Crystal record: Ta2Mo5 (R-3m)

The starting structure is a guess, made by putting other elements into another crystal's structure, and relaxing or resizing it with learned potentials.

r2SCAN: meta-GGA DFT (our DFT code), gave the structure
HSE06: hybrid DFT (our DFT code), at the r2SCAN geometry
PBEsol: plane-wave DFT (our DFT code), relaxed for itself
HSEsol+SOC: hybrid DFT (our DFT code), at the r2SCAN geometry

Computing times, on virtual CPUs of a shared AMD EPYC server
Method | k-points | One run
r2SCAN (our DFT code) | 9×9×9 | 61 s on 1 CPU
r2SCAN (VASP) | 9×9×9 | not given
PBEsol (our DFT code) | 9×9×9 | 43 s on 1 CPU
v2-sregTM (VASP) | 9×9×9 | not given
r2SCAN+SOC (our DFT code) | 9×9×9 | 88 s on 2 CPUs
HSE06 (our DFT code) | 9×9×9 | 69 s on 12 CPUs
HSEsol+SOC (our DFT code) | 9×9×9 | 5.4 min on 16 CPUs
One run is the wall time to compute the 7-atom cell from scratch, at fixed geometry with those k-points, plus any analysis of its bands, orbitals and charges, which differs between methods.

HSE06 tends to make a metal's bands too wide and its moments too large, so a GGA is often nearer to measurement. HSEsol+SOC tends to make a metal's bands too wide and its moments too large, so a GGA is often nearer to measurement. HSEsol is HSE06's screened hybrid on PBEsol in place of PBE. The density of states is a broadened average over interpolated bands, and can be 20% or more from the value at the Fermi level itself.

The crystal is trigonal (R-3m). Its primitive cell in extended XYZ format, in Å:
7
Lattice="2.2517 3.9001 0 -2.2517 3.9001 0 0 -2.6001 6.4626" pbc="T T T"
Mo 0 0 0
Mo 0 0 2.733
Mo 0 5.2 3.729
Mo 0 2.6 1.904
Mo 0 2.6 4.559
Ta 0 0 5.55
Ta 0 5.2 0.912

Property | Method and value
Formation energy (eV/atom) | r2SCAN gives −0.155, PBEsol gives −0.146
Volume per atom (Å³) | r2SCAN gives 16.22, PBEsol gives 15.90
Bulk modulus (GPa) | PBEsol gives 261
Density of states at E_F (states/eV per atom) | r2SCAN gives 0.42, HSE06 gives 0.34, PBEsol gives 0.46, HSEsol+SOC gives 0.34
Shear modulus (GPa) | PBEsol gives 113
Debye temperature from elasticity (K) | PBEsol gives 398
Highest phonon at Γ (cm⁻¹) | PBEsol gives 244

It has no band gap in r2SCAN, and the states at the Fermi level are mainly Mo d and Ta d. It has none in HSE06 or HSEsol+SOC either.

At 0 K, PBEsol finds no imaginary vibration at the zone centre.